Relaxed structures: AgTaO3/La0.5Y0.5ScO3 on SrZr0.25Ti0.75O3(001)

Each layer is strained to the substrate's lattice, and an alloy is one ordered cell. In a superlattice, the layers' middles were held while the interfaces relaxed.

Bulk AgTaO3, strained in its (001) plane, started from a⁻a⁻c⁺ tilts (AgTaO3), relaxed in r2SCAN:
{"group": "Pnma", "cell": {"a": 5.596, "b": 7.804, "c": 5.596}, "sites": [["Ag", "4c", 0.002, 0.75, 0.4975], ["O", "4c", 0.002, 0.25, 0.0665], ["O", "8d", 0.2438, 0.0335, 0.7437], ["Ta", "4a", 0, 0, 0]]}

Bulk AgTaO3, strained in its (001) plane, started from a⁻a⁻c⁻ tilts (AgTaO3), relaxed in r2SCAN:
{"group": "C2/c", "cell": {"a": 9.555, "b": 5.596, "c": 5.596, "beta": 125.06}, "sites": [["Ag", "4e", 0, 0.2508, 0.75], ["O", "4e", 0, 0.1898, 0.25], ["O", "8f", 0.2199, 0.4789, 0.7414], ["Ta", "4d", 0.25, 0.25, 0.5]]}

A superlattice of the two layers (11 Ag, 7 La, 72 O, 13 Sc, 11 Ta and 6 Y atoms), relaxed in r2SCAN:
120
Lattice="5.596 0 0 0 5.596 0 0 0.2936 47.8009" pbc="T T T"
Sc 2.832 2.807 0.025
Ta 5.57 5.572 0.049
O 3.923 0.961 0.148
O 4.594 3.85 0.135
O 0.41 0.055 1.929
Ag 0.026 2.756 1.936
O 2.41 2.861 2.012
Ag 2.813 5.561 1.972
O 4.342 1.558 3.657
O 4.124 4.357 3.662
Ta 2.819 2.769 3.882
Ta 0.016 5.573 3.947
O 1.53 1.329 4.173
O 1.31 4.155 4.178
Ag 2.795 0.059 5.874
O 5.252 0.089 5.866
Ag 0.002 2.862 5.863
O 3.147 2.889 5.879
O 1.281 1.623 7.586
O 1.517 4.421 7.586
Ta 0 0.107 7.821
Ta 2.798 2.905 7.821
O 4.079 1.389 8.056
O 4.315 4.187 8.056
O 0.337 0.133 9.776
Ag 2.802 0.133 9.776
O 2.461 2.931 9.776
Ag 5.592 2.931 9.776
O 4.315 1.676 11.496
O 4.079 4.474 11.496
Ta 0 0.16 11.731
Ta 2.798 2.958 11.731
O 1.517 1.442 11.966
O 1.281 4.24 11.966
Ag 2.794 0.187 13.687
O 5.259 0.187 13.687
Ag 0.004 2.985 13.687
O 3.135 2.985 13.687
O 1.304 1.708 15.365
O 1.493 4.508 15.408
Ta 0.002 0.16 15.635
Ta 2.788 2.954 15.631
O 4.119 1.544 15.876
O 4.274 4.339 15.891
Ag 2.796 0.213 17.531
O 0.357 0.303 17.583
Ag 0.006 2.99 17.569
O 2.419 3.004 17.583
O 4.352 4.294 19.192
O 4.018 1.451 19.369
Ta 5.583 0.327 19.542
Ta 2.83 3.164 19.528
O 1.6 4.63 19.793
O 1.305 1.734 19.862
O 3.201 3.048 21.424
O 5.211 5.648 21.431
La 2.756 0.504 21.649
Ag 5.56 3.164 21.786
O 1.23 1.856 23.098
O 1.844 4.854 23.318
Sc 0.048 0.204 23.581
Sc 2.775 3.071 23.591
O 3.97 1.394 23.876
O 4.493 4.172 24.17
O 0.524 0.567 25.584
Y 5.508 2.782 25.606
O 2.114 3.192 25.588
La 2.866 5.636 25.554
O 3.951 1.431 27.141
O 4.517 4.164 27.101
Sc 0.006 0.28 27.595
Sc 2.81 3.086 27.597
O 1.677 4.75 28.032
O 1.105 1.992 28.116
La 2.746 0.545 29.605
O 3.5 2.935 29.614
Y 0.098 3.37 29.594
O 5.054 5.583 29.613
O 1.097 2.001 31.089
O 1.668 4.758 31.178
Sc 0 0.294 31.62
Sc 2.798 3.092 31.62
O 3.928 1.425 32.063
O 4.499 4.182 32.152
O 0.542 0.599 33.643
Y 5.496 2.81 33.643
O 2.098 3.24 33.643
La 2.853 5.635 33.643
O 4.499 4.182 35.134
O 3.928 1.425 35.223
Sc 0 0.294 35.666
Sc 2.798 3.092 35.666
O 1.668 4.758 36.108
O 1.097 2.001 36.197
La 2.743 0.548 37.688
O 3.498 2.944 37.688
Y 0.1 3.373 37.688
O 5.054 5.585 37.688
O 1.094 2 39.178
O 1.666 4.758 39.273
Sc 5.59 0.295 39.704
Sc 2.795 3.088 39.705
O 3.925 1.425 40.157
O 4.493 4.183 40.252
O 0.53 0.599 41.73
Y 5.488 2.81 41.737
O 2.091 3.227 41.724
La 2.843 5.624 41.728
O 3.902 1.399 43.328
O 4.497 4.163 43.259
Sc 0.002 0.29 43.733
Sc 2.766 3.074 43.747
O 1.666 4.762 44.144
O 1.068 1.999 44.279
La 2.746 0.511 45.746
O 3.427 2.937 45.754
Y 0.038 3.355 45.787
O 5.107 5.626 45.788
O 1.103 1.802 47.243
O 1.522 4.634 47.256
